Relaxed surfaces of WSc7N9 (P312)

Miller indices refer to the conventional cell with roughly a = 5.5 Å, c = 7.8 Å. A slab's termination, or an adsorbate's site, needn't be the most stable one. Unless it was free, the lattice is the bulk crystal's, which may come from another functional.

A (2-1-12) slab (45 N, 35 Sc and 5 W atoms), relaxed in r2SCAN:
85
Lattice="9.376 0 0 0 9.482 0 0 0 24.1018" pbc="T T F"
N 7.977 8.032 7.379
N 1.432 1.282 7.629
N 4.698 1.573 7.606
Sc 3.041 3.23 7.557
Sc 6.24 3.164 7.58
N 4.719 4.731 7.57
N 1.702 4.861 7.63
Sc 0.033 6.331 7.603
Sc 3.139 6.32 7.64
Sc 3.071 9.462 7.646
N 7.851 1.34 7.717
Sc 6.256 6.368 7.683
N 1.519 7.906 7.69
N 4.755 7.897 7.679
Sc 6.24 9.447 7.702
N 7.751 4.872 7.834
W 9.24 0.062 7.862
N 6.292 3.224 9.634
N 9.353 0.06 9.731
Sc 1.525 4.712 9.75
W 7.84 4.778 9.724
Sc 1.511 1.63 9.792
Sc 4.657 1.613 9.84
N 3.064 3.147 9.752
N 6.24 6.142 9.824
N 9.295 6.15 9.773
N 3.102 6.337 9.835
Sc 1.527 7.865 9.827
Sc 4.716 7.889 9.825
N 3.063 9.479 9.816
Sc 7.703 1.647 9.917
Sc 4.702 4.695 9.862
N 6.14 0.095 9.979
N 9.181 3.272 9.965
Sc 3.107 3.2 12.039
N 7.817 4.85 11.97
Sc 9.291 6.319 12.025
N 4.763 8.011 11.952
Sc 3.075 9.47 12.042
N 4.618 1.407 12.051
N 7.741 1.407 12.05
N 1.492 1.577 12.051
Sc 9.252 3.2 12.063
N 1.492 4.752 12.051
N 4.542 4.85 12.132
Sc 3.068 6.319 12.077
Sc 6.18 6.255 12.051
N 1.492 7.899 12.051
N 7.596 8.011 12.15
W 6.18 9.405 12.051
Sc 9.284 9.47 12.059
N 6.219 0.095 14.122
N 3.179 3.272 14.137
Sc 4.657 1.647 14.185
Sc 7.657 4.695 14.24
Sc 1.472 1.63 14.309
Sc 7.702 1.613 14.262
N 3.064 6.15 14.329
N 6.12 6.142 14.278
N 9.257 6.337 14.267
Sc 1.456 7.865 14.274
Sc 7.643 7.889 14.277
N 9.296 9.479 14.286
N 3.006 0.06 14.371
N 9.295 3.147 14.35
Sc 1.458 4.712 14.352
W 4.519 4.778 14.377
N 6.068 3.224 14.468
W 3.12 0.062 16.239
N 4.608 4.872 16.268
N 4.508 1.34 16.385
Sc 6.104 6.368 16.419
N 1.464 7.906 16.412
N 7.604 7.897 16.423
Sc 6.119 9.447 16.4
N 1.551 1.282 16.472
N 7.662 1.573 16.496
Sc 6.12 3.164 16.521
Sc 9.318 3.23 16.545
N 7.64 4.731 16.531
N 1.281 4.861 16.471
Sc 2.951 6.331 16.499
Sc 9.22 6.32 16.462
Sc 9.288 9.462 16.456
N 4.382 8.032 16.723
